Relaxed structures: MgSbS2Br

In MgSbS2Br, a fraction x of the Br atoms was replaced by Cl. Every composition used one cell of 10 atoms with 2 of these sites, and the atoms and the lattice relaxed.

MgSbS2Br (C2/m), relaxed in PBEsol (our DFT code):
{"group": "C2/m", "cell": {"a": 12.52, "b": 3.831, "c": 9.485, "beta": 91.38}, "sites": [["Br", "4i", 0.1344, 0.5, 0.4313], ["Mg", "2a", 0, 0, 0], ["Mg", "2c", 0, 0, 0.5], ["S", "4i", 0.0752, 0, 0.7565], ["S", "4i", 0.1409, 0.5, 0.0513], ["Sb", "4i", 0.2116, 0.5, 0.8075]]}

MgSbS2Br (C2/m), relaxed in LDA (GPAW):
{"group": "C2/m", "cell": {"a": 12.332, "b": 3.8, "c": 9.334, "beta": 91.24}, "sites": [["Br", "4i", 0.1356, 0.5, 0.431], ["Mg", "2a", 0, 0, 0], ["Mg", "2c", 0, 0, 0.5], ["S", "4i", 0.075, 0, 0.7552], ["S", "4i", 0.1408, 0.5, 0.0517], ["Sb", "4i", 0.2132, 0.5, 0.8051]]}

MgSbS2Br (C2/m), relaxed in SCAN (VASP):
{"group": "C2/m", "cell": {"a": 12.683, "b": 3.835, "c": 9.67, "beta": 91.35}, "sites": [["Br", "4i", 0.1315, 0.5, 0.4327], ["Mg", "2a", 0, 0, 0], ["Mg", "2c", 0, 0, 0.5], ["S", "4i", 0.0733, 0, 0.7579], ["S", "4i", 0.138, 0.5, 0.0485], ["Sb", "4i", 0.2065, 0.5, 0.8105]]}

MgSbS2Br (C2/m), relaxed in mBEEF (VASP):
{"group": "C2/m", "cell": {"a": 12.957, "b": 3.821, "c": 9.946, "beta": 92.01}, "sites": [["Br", "4i", 0.1274, 0.5, 0.438], ["Mg", "2a", 0, 0, 0], ["Mg", "2c", 0, 0, 0.5], ["S", "4i", 0.0719, 0, 0.7622], ["S", "4i", 0.137, 0.5, 0.0473], ["Sb", "4i", 0.1995, 0.5, 0.8182]]}

Mg2Sb2S4BrCl (Cm), relaxed in PBEsol (our DFT code):
{"group": "Cm", "cell": {"a": 12.423, "b": 3.799, "c": 9.456, "beta": 90.65}, "sites": [["Br", "2a", 0.3631, 0, 0.5661], ["Cl", "2a", 0.1245, 0.5, 0.4324], ["Mg", "2a", 0.0011, 0, 0.9993], ["Mg", "2a", 0.0054, 0, 0.4976], ["S", "2a", 0.0771, 0, 0.7544], ["S", "2a", 0.141, 0.5, 0.0518], ["S", "2a", 0.3596, 0, 0.9507], ["S", "2a", 0.4254, 0.5, 0.2443], ["Sb", "2a", 0.215, 0.5, 0.8071], ["Sb", "2a", 0.2878, 0, 0.1963]]}

Mg2Sb2S4BrCl (Cm), relaxed in LDA (GPAW):
{"group": "Cm", "cell": {"a": 12.224, "b": 3.768, "c": 9.296, "beta": 90.5}, "sites": [["Br", "2a", 0.3622, 0, 0.5656], ["Cl", "2a", 0.1269, 0.5, 0.4317], ["Mg", "2a", 0.0008, 0, 0.9993], ["Mg", "2a", 0.0062, 0, 0.497], ["S", "2a", 0.0765, 0, 0.7531], ["S", "2a", 0.1406, 0.5, 0.0526], ["S", "2a", 0.3592, 0, 0.9506], ["S", "2a", 0.4255, 0.5, 0.2456], ["Sb", "2a", 0.2164, 0.5, 0.8048], ["Sb", "2a", 0.2857, 0, 0.1997]]}

Mg2Sb2S4BrCl (Cm), relaxed in SCAN (VASP):
{"group": "Cm", "cell": {"a": 12.592, "b": 3.803, "c": 9.627, "beta": 90.87}, "sites": [["Br", "2a", 0.3658, 0, 0.564], ["Cl", "2a", 0.1222, 0.5, 0.4368], ["Mg", "2a", 0.0011, 0, 0.9993], ["Mg", "2a", 0.005, 0, 0.4979], ["S", "2a", 0.0744, 0, 0.7561], ["S", "2a", 0.1387, 0.5, 0.0488], ["S", "2a", 0.3622, 0, 0.9526], ["S", "2a", 0.4278, 0.5, 0.2425], ["Sb", "2a", 0.2095, 0.5, 0.8093], ["Sb", "2a", 0.2932, 0, 0.1927]]}

Mg2Sb2S4BrCl (Cm), relaxed in mBEEF (VASP):
{"group": "Cm", "cell": {"a": 12.853, "b": 3.788, "c": 9.888, "beta": 91.69}, "sites": [["Br", "2a", 0.3684, 0, 0.5594], ["Cl", "2a", 0.1169, 0.5, 0.4423], ["Mg", "2a", 0.0017, 0, 0.9989], ["Mg", "2a", 0.0029, 0, 0.4989], ["S", "2a", 0.0736, 0, 0.7597], ["S", "2a", 0.1386, 0.5, 0.0471], ["S", "2a", 0.3635, 0, 0.9535], ["S", "2a", 0.4304, 0.5, 0.2385], ["Sb", "2a", 0.2031, 0.5, 0.8164], ["Sb", "2a", 0.301, 0, 0.1852]]}

MgSbS2Cl (C2/m), relaxed in PBEsol (our DFT code):
{"group": "C2/m", "cell": {"a": 12.356, "b": 3.766, "c": 9.42, "beta": 90.55}, "sites": [["Cl", "4i", 0.1256, 0.5, 0.5686], ["Mg", "2a", 0, 0, 0], ["Mg", "2c", 0, 0, 0.5], ["S", "4i", 0.0781, 0, 0.2468], ["S", "4i", 0.1403, 0.5, 0.9502], ["Sb", "4i", 0.2166, 0.5, 0.1967]]}

MgSbS2Cl (C2/m), relaxed in r2SCAN (our DFT code):
{"group": "C2/m", "cell": {"a": 12.589, "b": 3.776, "c": 9.633, "beta": 90.07}, "sites": [["Cl", "4i", 0.123, 0.5, 0.5643], ["Mg", "2a", 0, 0, 0], ["Mg", "2c", 0, 0, 0.5], ["S", "4i", 0.0751, 0, 0.2452], ["S", "4i", 0.1386, 0.5, 0.9531], ["Sb", "4i", 0.2091, 0.5, 0.1932]]}

MgSbS2Cl (C2/m), relaxed in SCAN (VASP):
{"group": "C2/m", "cell": {"a": 12.518, "b": 3.768, "c": 9.575, "beta": 90.05}, "sites": [["Cl", "4i", 0.1235, 0.5, 0.5637], ["Mg", "2a", 0, 0, 0], ["Mg", "2c", 0, 0, 0.5], ["S", "4i", 0.0744, 0, 0.2458], ["S", "4i", 0.1381, 0.5, 0.9527], ["Sb", "4i", 0.2102, 0.5, 0.1944]]}

MgSbS2Cl (C2/m), relaxed in mBEEF (VASP):
{"group": "C2/m", "cell": {"a": 12.772, "b": 3.753, "c": 9.831, "beta": 90.77}, "sites": [["Cl", "4i", 0.1199, 0.5, 0.4407], ["Mg", "2a", 0, 0, 0], ["Mg", "2c", 0, 0, 0.5], ["S", "4i", 0.0731, 0, 0.7587], ["S", "4i", 0.1376, 0.5, 0.0462], ["Sb", "4i", 0.2037, 0.5, 0.8131]]}
